Relaxed crystal structures

Li2HgSiTe2S2 (C2), relaxed in r2SCAN:
{"group": "C2", "cell": {"a": 12.931, "b": 5.906, "c": 5.782, "beta": 114.55}, "sites": [["Li", "4c", 0.2474, 0, 0.3193], ["Hg", "2a", 0, 0.5363, 0], ["Si", "2b", 0, 0.059, 0.5], ["Te", "4c", 0.1379, 0.8056, 0.8442], ["S", "4c", 0.1097, 0.246, 0.3813]]}

Li2CdSiTe2S2 (C2), relaxed in r2SCAN:
{"group": "C2", "cell": {"a": 12.924, "b": 5.892, "c": 5.759, "beta": 114.08}, "sites": [["Li", "4c", 0.2481, 0, 0.3169], ["Cd", "2a", 0, 0.5053, 0], ["Si", "2b", 0, 0.0499, 0.5], ["Te", "4c", 0.1352, 0.7995, 0.848], ["S", "4c", 0.1105, 0.2432, 0.3842]]}

Li2SiTeS2 (Cmc21), relaxed in r2SCAN:
{"group": "Cmc2_1", "cell": {"a": 11.678, "b": 7.058, "c": 6.625}, "sites": [["Li", "8b", 0.1864, 0.3634, 0.016], ["Si", "4a", 0, 0.187, 0.4566], ["Te", "4a", 0, 0.1594, 0.846], ["S", "8b", 0.1537, 0.3191, 0.3771]]}

Li2Mg2SiTeS4 (Imm2), relaxed in r2SCAN:
{"group": "Imm2", "cell": {"a": 19.366, "b": 3.966, "c": 5.88}, "sites": [["Li", "4c", 0.386, 0, 0.061], ["Mg", "4c", 0.1997, 0, 0.0618], ["Si", "2a", 0, 0, -0.0131], ["Te", "2b", 0, 0.5, 0.2642], ["S", "4c", 0.0925, 0, 0.7993], ["S", "4c", 0.295, 0, 0.7951]]}

Li6HgSi3Te2S8 (C2), relaxed in r2SCAN:
{"group": "C2", "cell": {"a": 12.212, "b": 5.749, "c": 12.402, "beta": 90.37}, "sites": [["Li", "4c", 0.2221, 0.5487, 0.1014], ["Li", "4c", 0.8809, 0.54, 0.2048], ["Li", "4c", 0.8005, -0.0115, 0.3997], ["Hg", "2b", 0, 0.4646, 0.5], ["Si", "2a", 0, 0.9492, 0], ["Si", "4c", 0.1048, 0.9652, 0.3092], ["Te", "4c", 0.0502, 0.2332, 0.1523], ["S", "4c", 0.8593, 0.766, 0.0439], ["S", "4c", 0.2428, 0.771, 0.2667], ["S", "4c", 0.9628, 0.7684, 0.3472], ["S", "4c", 0.1554, 0.1991, 0.4343]]}

Li6CdGe3Te2S8 (C2), relaxed in r2SCAN:
{"group": "C2", "cell": {"a": 12.382, "b": 5.753, "c": 12.605, "beta": 90.25}, "sites": [["Li", "4c", 0.2245, 0.5565, 0.1002], ["Li", "4c", 0.8783, 0.543, 0.2055], ["Li", "4c", 0.8001, 0.9871, 0.3996], ["Cd", "2b", 0, 0.47, 0.5], ["Ge", "2a", 0, 0.9568, 0], ["Ge", "4c", 0.104, 0.969, 0.3101], ["Te", "4c", 0.0509, 0.2481, 0.1532], ["S", "4c", 0.855, 0.7637, 0.0458], ["S", "4c", 0.2465, 0.7663, 0.2656], ["S", "4c", 0.9584, 0.7587, 0.3493], ["S", "4c", 0.1552, 0.2083, 0.4409]]}

Li6CdGe3Te2Se4S4 (C2), relaxed in r2SCAN:
{"group": "C2", "cell": {"a": 12.638, "b": 5.889, "c": 12.823, "beta": 89.96}, "sites": [["Li", "4c", 0.219, 0.553, 0.1086], ["Li", "4c", 0.8819, 0.5332, 0.2125], ["Li", "4c", 0.8062, 0.9961, 0.3899], ["Cd", "2b", 0, 0.4888, 0.5], ["Ge", "2a", 0, 0.9613, 0], ["Ge", "4c", 0.1035, 0.9686, 0.3072], ["Te", "4c", 0.0492, 0.2426, 0.1537], ["Se", "4c", 0.8508, 0.757, 0.0484], ["S", "4c", 0.2446, 0.7724, 0.264], ["S", "4c", 0.9609, 0.7629, 0.3481], ["Se", "4c", 0.1586, 0.218, 0.4421]]}

Li8CdSn4Te3S10 (C2), relaxed in r2SCAN:
{"group": "C2", "cell": {"a": 12.86, "b": 5.833, "c": 17.057, "beta": 85.28}, "sites": [["Li", "4c", 0.8198, 0.553, 0.0448], ["Li", "4c", 0.256, 0.5564, 0.1925], ["Li", "4c", 0.8981, 0.5441, 0.2777], ["Li", "4c", 0.8071, 0.9927, 0.4229], ["Cd", "2b", 0, 0.4732, 0.5], ["Sn", "4c", 0.0383, 0.9606, 0.1184], ["Sn", "4c", 0.1179, 0.9733, 0.3574], ["Te", "2a", 0, 0.2725, 0], ["Te", "4c", 0.077, 0.2726, 0.2364], ["S", "4c", 0.1927, 0.7523, 0.0799], ["S", "4c", 0.8828, 0.7551, 0.1565], ["S", "4c", 0.2691, 0.7556, 0.3176], ["S", "4c", 0.962, 0.7497, 0.3886], ["S", "4c", 0.1601, 0.2268, 0.4623]]}

Li6CdGe3Te2Se4S4 (Pc), relaxed in r2SCAN:
{"group": "Pc", "cell": {"a": 13.948, "b": 7.043, "c": 10.602, "beta": 112.3}, "sites": [["Ge", "2a", 0, 0.1564, 0], ["Li", "2a", 0.0909, 0.6361, 0.9506], ["Li", "2a", 0.1951, 0.2297, 0.8218], ["Ge", "2a", 0.3005, 0.6584, 0.708], ["Li", "2a", 0.3871, 0.1837, 0.6216], ["Cd", "2a", 0.4989, 0.6494, 0.5117], ["Li", "2a", 0.6055, 0.1754, 0.429], ["Ge", "2a", 0.6973, 0.6749, 0.3084], ["Li", "2a", 0.8016, 0.1348, 0.2476], ["Li", "2a", 0.8998, 0.7301, 0.1329], ["Te", "2a", 0.1483, 0.1617, 0.2446], ["S", "2a", 0.2518, 0.6362, 0.1525], ["Se", "2a", 0.3428, 0.1659, 0.0468], ["Se", "2a", 0.4344, 0.6977, 0.9259], ["Se", "2a", 0.5569, 0.1627, 0.8336], ["Se", "2a", 0.6563, 0.6467, 0.7522], ["S", "2a", 0.7394, 0.1723, 0.6566], ["Te", "2a", 0.8524, 0.6643, 0.548], ["S", "2a", 0.9546, 0.1423, 0.4533], ["S", "2a", 0.039, 0.6776, 0.3513]]}

Li6CdGe3Te2Se4S4 (P1), relaxed in r2SCAN:
{"group": "P1", "cell": {"a": 8.171, "b": 5.72, "c": 10.754, "alpha": 74.84, "beta": 80.07, "gamma": 90.12}, "sites": [["Li", "1a", 0.8, 0.6, 0.8], ["Li", "1a", 0.3153, 0.6939, 0.7764], ["Li", "1a", 0.5484, 0.9767, 0.9779], ["Li", "1a", 0.6968, 0.3505, 0.1878], ["Li", "1a", 0.8956, 0.7999, 0.4362], ["Li", "1a", 0.0821, 0.2071, 0.6165], ["Cd", "1a", 0.4197, 0.7938, 0.4021], ["Ge", "1a", 1.0021, 0.0065, 0.9811], ["Ge", "1a", 0.2095, 0.3913, 0.2053], ["Ge", "1a", 0.6141, 0.2121, 0.6086], ["Te", "1a", 0.2704, 0.2643, 0.9861], ["Te", "1a", 0.9476, 0.6579, 0.2023], ["Se", "1a", 0.4551, 0.6276, 0.1859], ["Se", "1a", 0.1565, 0.0743, 0.3993], ["Se", "1a", 0.6682, 0.0797, 0.412], ["Se", "1a", 0.3624, 0.429, 0.6137], ["S", "1a", 0.0466, 0.8635, 0.8093], ["S", "1a", 0.7781, 0.2156, 0.9971], ["S", "1a", 0.8352, 0.4371, 0.6072], ["S", "1a", 0.5697, 0.8873, 0.776]]}
